Relaxed structures: R-3m MgCN2(11-20) on P63mc CdSe(11-20)

4 cells of MgCN2(11-20) on 2 of CdSe(11-20), with [5-501] along [1-101]; the film is strained by +2.1% and −2.1% in the plane and −0.2% along its normal. The learned potential PET-MAD placed the film on the substrate, for up to three pairs of terminations. DFT then relaxed up to 6 Å on each side of the interface, with the rest of the substrate held and the rest of the film rigid, and the same atoms of each slab alone.

The interface (48 C, 44 Cd, 48 Mg, 96 N and 44 Se atoms), relaxed in r2SCAN+rVV10:
280
Lattice="7.0487 7.4971 0 -7.0487 7.4971 0 0 0 56" pbc="T T F"
Se 0.739 2.359 7.071
Se -2.785 5.131 7.071
Se 4.264 5.131 7.071
Se 0.739 9.856 7.071
Cd -0.38 4.565 7.766
Cd -3.907 10.423 7.767
Cd 3.142 10.423 7.767
Cd -0.38 12.062 7.766
Cd -0.022 1.241 9.312
Cd -3.549 6.252 9.312
Cd 3.5 6.252 9.312
Cd -0.022 8.738 9.312
Se 0.823 6.218 9.406
Se -2.7 8.772 9.407
Se 4.348 8.772 9.407
Se 0.823 13.715 9.406
Se 0.837 2.482 11.52
Se -2.688 5.013 11.521
Se 4.361 5.013 11.521
Se 0.837 9.98 11.52
Cd -0.031 4.984 11.587
Cd -3.556 10.008 11.587
Cd 3.493 10.008 11.587
Cd -0.031 12.481 11.587
Cd -0.002 1.25 13.707
Cd -3.526 6.248 13.707
Se 0.87 6.248 13.707
Cd 3.523 6.248 13.707
Se -2.654 8.747 13.707
Cd -0.002 8.747 13.707
Se 4.394 8.747 13.707
Se 0.87 13.745 13.707
Se 0.87 2.499 15.871
Se -2.654 4.998 15.871
Cd -0.002 4.998 15.871
Se 4.394 4.998 15.871
Cd -3.526 9.996 15.871
Se 0.87 9.996 15.871
Cd 3.523 9.996 15.871
Cd -0.002 12.495 15.871
Cd -0.002 1.25 18.035
Cd -3.526 6.248 18.035
Se 0.87 6.248 18.035
Cd 3.523 6.248 18.035
Se -2.654 8.747 18.035
Cd -0.002 8.747 18.035
Se 4.394 8.747 18.035
Se 0.87 13.745 18.035
Se 0.87 2.499 20.2
Se -2.654 4.998 20.2
Cd -0.002 4.998 20.2
Se 4.394 4.998 20.2
Cd -3.526 9.996 20.2
Se 0.87 9.996 20.2
Cd 3.523 9.996 20.2
Cd -0.002 12.495 20.2
Cd -0.002 1.25 22.364
Cd -3.526 6.248 22.364
Se 0.87 6.248 22.364
Cd 3.523 6.248 22.364
Se -2.654 8.747 22.364
Cd -0.002 8.747 22.364
Se 4.394 8.747 22.364
Se 0.87 13.745 22.364
Se 0.882 2.508 24.499
Se -2.649 5.008 24.524
Cd 0 4.997 24.523
Se 4.407 4.964 24.507
Cd -3.515 9.96 24.549
Se 0.856 10.001 24.532
Cd 3.499 10.016 24.494
Cd 0.002 12.493 24.512
Cd -0.032 1.257 26.635
Se 0.91 6.34 26.612
Se 4.385 8.666 26.587
Cd 3.559 6.142 26.696
Cd -3.471 6.316 26.669
Cd -0.043 8.822 26.729
Se 0.917 13.773 26.655
Se -2.693 8.824 26.79
Cd 3.346 10.015 28.534
Cd -0.007 12.36 28.608
Se 0.821 2.559 28.716
Se -2.636 4.94 28.746
Cd -0.01 5.117 28.712
Cd -3.611 10.296 28.838
Se 4.386 5.238 29.01
Se 0.726 9.847 29
N 0.915 5.98 30.749
N 3.591 9.131 30.85
N -2.639 9.728 30.901
N 0.121 12.889 30.944
C -2.247 8.549 31.014
C 1.373 4.874 31.118
Mg 2.233 7.576 31.076
C -0.263 14.068 31.06
Mg 0.527 1.975 31.211
Mg -3.054 5.638 31.21
N -1.886 7.407 31.156
N 6.422 7.715 31.185
C 3.188 10.26 31.191
Mg -1.287 11.319 31.161
N 1.754 3.78 31.434
N 2.826 11.378 31.451
Mg -0.412 6.666 32.546
Mg 4.922 8.447 32.534
N 3.493 6.787 32.594
N 0.988 8.315 32.607
C 0.472 9.424 32.645
N -0.819 2.677 32.673
C -1.257 3.817 32.678
N -1.696 4.957 32.683
C 4.02 5.686 32.65
N -4.343 6.428 32.701
C -4.783 7.567 32.698
N -5.223 8.707 32.699
Mg -3.883 10.4 32.677
N -0.044 10.527 32.693
N -2.501 12.085 32.715
Mg 1.358 12.216 32.655
N 0.877 5.874 34.21
N 3.637 9.24 34.214
Mg 0.492 1.938 34.322
C 1.375 4.756 34.295
Mg -3.025 5.679 34.323
N -1.64 7.387 34.292
Mg 2.256 7.558 34.265
N 6.154 7.728 34.289
C -2.144 8.5 34.291
N -2.648 9.618 34.287
C 3.14 10.359 34.299
Mg -1.264 11.31 34.331
N 0.12 12.997 34.284
C -0.387 14.113 34.288
N 1.87 3.641 34.375
N 2.647 11.475 34.376
N -0.758 2.696 35.923
C -1.266 3.809 35.925
N -1.774 4.922 35.926
C 4.019 5.686 35.919
N -4.259 6.456 35.932
Mg -0.375 6.62 35.885
N 3.487 6.789 35.899
C -4.79 7.558 35.933
N 1.027 8.325 35.9
Mg 4.89 8.493 35.883
N -5.322 8.66 35.931
C 0.497 9.428 35.918
Mg -3.911 10.368 35.92
N -0.031 10.532 35.934
N -2.501 12.081 35.936
Mg 1.378 12.244 35.918
Mg 0.491 1.929 37.54
N 1.976 3.682 37.539
C 1.381 4.748 37.539
Mg -3.034 5.678 37.54
N 0.784 5.812 37.54
N -1.548 7.43 37.539
Mg 2.253 7.552 37.54
N 6.07 7.687 37.54
C -2.143 8.496 37.539
N 3.738 9.305 37.539
N -2.741 9.561 37.54
C 3.144 10.371 37.539
Mg -1.272 11.301 37.54
N 2.546 11.435 37.54
N 0.214 13.053 37.539
C -0.381 14.119 37.539
N -0.667 2.745 39.157
C -1.262 3.811 39.157
N -1.86 4.875 39.157
C 4.025 5.685 39.157
N -4.192 6.493 39.157
Mg -0.391 6.615 39.158
N 3.427 6.75 39.157
C -4.786 7.559 39.157
N 1.095 8.368 39.157
Mg 4.896 8.489 39.158
N -5.384 8.624 39.157
C 0.5 9.434 39.157
Mg -3.915 10.364 39.158
N -0.097 10.498 39.157
N -2.43 12.116 39.157
Mg 1.372 12.238 39.158
Mg 0.491 1.929 40.776
N 1.976 3.682 40.775
C 1.381 4.748 40.775
Mg -3.034 5.678 40.776
N 0.784 5.812 40.775
N -1.548 7.43 40.775
Mg 2.253 7.552 40.776
N 6.07 7.687 40.775
C -2.143 8.496 40.775
N 3.738 9.305 40.775
N -2.741 9.561 40.775
C 3.144 10.371 40.775
Mg -1.272 11.301 40.776
N 2.546 11.435 40.775
N 0.214 13.053 40.775
C -0.381 14.119 40.775
N -0.667 2.745 42.393
C -1.262 3.811 42.392
N -1.86 4.875 42.393
C 4.025 5.685 42.392
N -4.192 6.493 42.393
Mg -0.391 6.615 42.393
N 3.427 6.75 42.393
C -4.786 7.559 42.392
N 1.095 8.368 42.393
Mg 4.896 8.489 42.393
N -5.384 8.624 42.393
C 0.5 9.434 42.392
Mg -3.915 10.364 42.393
N -0.097 10.498 42.393
N -2.43 12.116 42.393
Mg 1.372 12.238 42.393
Mg 0.491 1.929 44.011
N 1.976 3.682 44.01
C 1.381 4.748 44.01
Mg -3.034 5.678 44.011
N 0.784 5.812 44.011
N -1.548 7.43 44.01
Mg 2.253 7.552 44.011
N 6.07 7.687 44.011
C -2.143 8.496 44.01
N 3.738 9.305 44.01
N -2.741 9.561 44.011
C 3.144 10.371 44.01
Mg -1.272 11.301 44.011
N 2.546 11.435 44.011
N 0.214 13.053 44.01
C -0.381 14.119 44.01
N -0.758 2.697 45.639
C -1.266 3.809 45.634
N -1.774 4.921 45.643
C 4.021 5.684 45.634
N -4.282 6.446 45.639
Mg -0.385 6.62 45.594
N 3.512 6.796 45.643
C -4.79 7.558 45.634
N 1.004 8.32 45.639
Mg 4.901 8.494 45.594
N -5.299 8.67 45.643
C 0.496 9.432 45.634
Mg -3.91 10.368 45.594
N -0.012 10.544 45.643
N -2.52 12.068 45.639
Mg 1.377 12.243 45.594
N 1.828 3.62 47.216
C 1.378 4.75 47.221
N 0.929 5.88 47.225
N -1.696 7.368 47.216
N 6.215 7.755 47.225
C -2.146 8.498 47.221
N 3.59 9.242 47.216
N -2.596 9.629 47.225
C 3.14 10.373 47.221
N 2.691 11.503 47.225
N 0.066 12.991 47.216
C -0.384 14.121 47.221
Mg 0.493 1.941 47.379
Mg -3.031 5.689 47.379
Mg 2.256 7.564 47.379
Mg -1.269 11.312 47.379
Mg -0.386 6.627 48.649
Mg 4.901 8.501 48.649
Mg -3.91 10.375 48.649
Mg 1.376 12.25 48.649
N -0.976 2.629 48.91
C -1.27 3.818 48.936
N -1.567 5.005 48.912
C 4.017 5.692 48.936
N -4.5 6.378 48.91
N 3.719 6.88 48.912
C -4.794 7.566 48.936
N 0.787 8.252 48.91
N -5.092 8.754 48.912
C 0.493 9.441 48.936
N 0.195 10.628 48.912
N -2.738 12.001 48.91

The strained slab of R-3m MgCN2(11-20) alone (48 C, 48 Mg and 96 N atoms), relaxed in r2SCAN+rVV10:
192
Lattice="7.0487 7.4971 0 -7.0487 7.4971 0 0 0 32" pbc="T T F"
C 1.372 4.761 7.039
C -2.152 8.509 7.039
C 3.135 10.383 7.039
C -0.39 14.132 7.039
N 1.668 3.571 7.058
N 1.077 5.95 7.053
N -1.856 7.32 7.058
N 6.363 7.825 7.053
N 3.43 9.194 7.058
N -2.448 9.699 7.053
N 2.839 11.573 7.053
N -0.094 12.943 7.058
Mg 0.492 1.948 7.311
Mg -3.032 5.697 7.311
Mg 2.254 7.571 7.311
Mg -1.27 11.32 7.311
Mg -0.389 6.631 8.577
Mg 4.898 8.505 8.577
Mg -3.913 10.38 8.577
Mg 1.374 12.254 8.577
N -0.815 2.688 8.745
C -1.269 3.819 8.739
N -1.723 4.95 8.739
C 4.017 5.694 8.739
N -4.34 6.437 8.745
N 3.563 6.825 8.739
C -4.793 7.568 8.739
N 0.947 8.311 8.745
N -5.248 8.699 8.739
C 0.493 9.442 8.739
N 0.039 10.573 8.739
N -2.577 12.059 8.745
N 1.872 3.632 10.313
C 1.375 4.752 10.314
N 0.879 5.872 10.309
N -1.652 7.381 10.313
N 6.165 7.746 10.309
C -2.149 8.501 10.314
N 3.634 9.255 10.313
N -2.646 9.62 10.309
C 3.138 10.375 10.314
N 2.641 11.495 10.309
N 0.11 13.003 10.313
C -0.387 14.123 10.314
Mg 0.494 1.941 10.377
Mg -3.03 5.689 10.377
Mg 2.257 7.563 10.377
Mg -1.268 11.312 10.377
Mg -0.387 6.623 11.929
Mg 4.9 8.497 11.929
Mg -3.911 10.371 11.929
Mg 1.376 12.246 11.929
N -0.744 2.706 11.967
C -1.267 3.812 11.967
N -1.791 4.917 11.964
C 4.019 5.686 11.967
N -4.268 6.455 11.967
N 3.496 6.791 11.964
C -4.792 7.56 11.967
N 1.018 8.329 11.967
N -5.315 8.666 11.964
C 0.495 9.434 11.967
N -0.029 10.54 11.964
N -2.506 12.078 11.967
Mg 0.489 1.93 13.575
N 1.975 3.683 13.575
C 1.38 4.749 13.575
Mg -3.035 5.679 13.575
N 0.782 5.813 13.575
N -1.55 7.431 13.575
Mg 2.252 7.553 13.575
N 6.069 7.688 13.575
C -2.144 8.497 13.575
N 3.737 9.306 13.575
N -2.742 9.562 13.575
C 3.142 10.371 13.575
Mg -1.273 11.302 13.575
N 2.545 11.436 13.575
N 0.213 13.054 13.575
C -0.382 14.12 13.575
N -0.668 2.745 15.193
C -1.263 3.812 15.193
N -1.861 4.876 15.193
C 4.024 5.686 15.193
N -4.193 6.494 15.193
Mg -0.392 6.616 15.193
N 3.426 6.75 15.193
C -4.787 7.56 15.193
N 1.094 8.368 15.193
Mg 4.895 8.49 15.193
N -5.385 8.625 15.193
C 0.499 9.434 15.193
Mg -3.916 10.364 15.193
N -0.099 10.499 15.193
N -2.431 12.117 15.193
Mg 1.37 12.239 15.193
Mg 0.489 1.93 16.811
N 1.975 3.683 16.811
C 1.38 4.749 16.81
Mg -3.035 5.679 16.811
N 0.782 5.813 16.811
N -1.55 7.431 16.811
Mg 2.252 7.553 16.811
N 6.069 7.688 16.811
C -2.144 8.497 16.81
N 3.737 9.306 16.811
N -2.742 9.562 16.811
C 3.142 10.371 16.81
Mg -1.273 11.302 16.811
N 2.545 11.436 16.811
N 0.213 13.054 16.811
C -0.382 14.12 16.81
N -0.668 2.745 18.428
C -1.263 3.812 18.428
N -1.861 4.876 18.428
C 4.024 5.686 18.428
N -4.193 6.494 18.428
Mg -0.392 6.616 18.429
N 3.426 6.75 18.428
C -4.787 7.56 18.428
N 1.094 8.368 18.428
Mg 4.895 8.49 18.429
N -5.385 8.625 18.428
C 0.499 9.434 18.428
Mg -3.916 10.364 18.429
N -0.099 10.499 18.428
N -2.431 12.117 18.428
Mg 1.37 12.239 18.429
Mg 0.489 1.93 20.047
N 1.975 3.683 20.046
C 1.38 4.749 20.046
Mg -3.035 5.679 20.047
N 0.782 5.813 20.046
N -1.55 7.431 20.046
Mg 2.252 7.553 20.047
N 6.069 7.688 20.046
C -2.144 8.497 20.046
N 3.737 9.306 20.046
N -2.742 9.562 20.046
C 3.142 10.371 20.046
Mg -1.273 11.302 20.047
N 2.545 11.436 20.046
N 0.213 13.054 20.046
C -0.382 14.12 20.046
Mg -0.386 6.621 21.63
Mg 4.9 8.495 21.63
Mg -3.911 10.369 21.63
Mg 1.376 12.243 21.63
N -0.759 2.698 21.674
C -1.267 3.81 21.67
N -1.776 4.922 21.679
C 4.019 5.684 21.67
N -4.283 6.446 21.674
N 3.511 6.796 21.679
C -4.792 7.559 21.67
N 1.003 8.321 21.674
N -5.3 8.671 21.679
C 0.495 9.433 21.67
N -0.013 10.545 21.679
N -2.521 12.069 21.674
N 1.827 3.62 23.252
C 1.377 4.751 23.257
N 0.927 5.881 23.26
N -1.698 7.369 23.252
N 6.214 7.755 23.26
C -2.147 8.499 23.257
N 3.589 9.243 23.252
N -2.597 9.63 23.26
C 3.139 10.373 23.257
N 2.689 11.504 23.26
N 0.065 12.992 23.252
C -0.385 14.122 23.257
Mg 0.492 1.942 23.415
Mg -3.032 5.69 23.415
Mg 2.254 7.564 23.415
Mg -1.27 11.313 23.415
Mg -0.387 6.628 24.684
Mg 4.899 8.502 24.684
Mg -3.911 10.376 24.684
Mg 1.375 12.25 24.684
N -0.977 2.63 24.946
N -1.569 5.006 24.948
N -4.501 6.379 24.946
N 3.718 6.88 24.948
N 0.785 8.253 24.946
N -5.093 8.755 24.948
N 0.193 10.629 24.948
N -2.739 12.002 24.946
C -1.271 3.819 24.971
C 4.016 5.693 24.971
C -4.795 7.567 24.971
C 0.491 9.441 24.971
